Relaxed crystal structures

Bi2Ga4O9 (Pbam), relaxed in HSE06:
{"group": "Pbam", "cell": {"a": 7.991, "b": 8.323, "c": 5.915}, "sites": [["Bi", "4g", 0.1791, 0.327, 0], ["Ga", "4e", 0, 0, 0.2587], ["Ga", "4h", 0.1491, 0.662, 0.5], ["O", "2d", 0, 0.5, 0.5], ["O", "4g", 0.1468, 0.0677, 0], ["O", "4h", 0.1328, 0.091, 0.5], ["O", "8i", 0.1297, 0.7922, 0.2439]]}

LaBiAl2O6 (R3), relaxed in HSE06:
{"group": "R3", "cell": {"a": 5.36, "c": 13.128}, "sites": [["Bi", "3a", 0, 0, 0.035], ["La", "3a", 0, 0, 0.5172], ["Al", "3a", 0, 0, 0.2659], ["Al", "3a", 0, 0, 0.7612], ["O", "9b", 0.5439, 0.0005, 0.0103], ["O", "9b", 0.9889, 0.4554, 0.505]]}

BiAsO4 (I41/a), relaxed in HSE06:
{"group": "I4_1/a", "origin": 2, "cell": {"a": 5.091, "c": 11.686}, "sites": [["Bi", "4b", 0, 0.25, 0.625], ["As", "4a", 0, 0.25, 0.125], ["O", "16f", 0.1401, 0.0047, 0.2018]]}

BiGeSbO6 (P312), relaxed in HSE06:
{"group": "P312", "cell": {"a": 5.125, "c": 5.025}, "sites": [["Bi", "1a", 0, 0, 0], ["Ge", "1d", "1/3", "2/3", 0.5], ["Sb", "1f", "2/3", "1/3", 0.5], ["O", "6l", 0.3656, 0.9889, 0.2882]]}

BiGa(BO3)2 (R-3), relaxed in HSE06:
{"group": "R-3", "cell": {"a": 4.82, "c": 15.804}, "sites": [["Bi", "3a", 0, 0, 0], ["Ga", "3b", 0, 0, 0.5], ["B", "6c", 0, 0, 0.2376], ["O", "18f", 0.2606, 0.9567, 0.2407]]}

BiSc(BO3)2 (R-3), relaxed in HSE06:
{"group": "R-3", "cell": {"a": 4.933, "c": 16.226}, "sites": [["Bi", "3a", 0, 0, 0], ["Sc", "3b", 0, 0, 0.5], ["B", "6c", 0, 0, 0.2436], ["O", "18f", 0.2608, 0.9676, 0.2447]]}

BiAl(BO3)2 (R-3), relaxed in HSE06:
{"group": "R-3", "cell": {"a": 4.765, "c": 15.522}, "sites": [["Bi", "3a", 0, 0, 0], ["Al", "3b", 0, 0, 0.5], ["B", "6c", 0, 0, 0.236], ["O", "18f", 0.257, 0.9461, 0.239]]}

BiIn(BO3)2 (R-3), relaxed in HSE06:
{"group": "R-3", "cell": {"a": 4.967, "c": 16.419}, "sites": [["Bi", "3a", 0, 0, 0], ["In", "3b", 0, 0, 0.5], ["B", "6c", 0, 0, 0.2437], ["O", "18f", 0.2645, 0.9771, 0.2453]]}
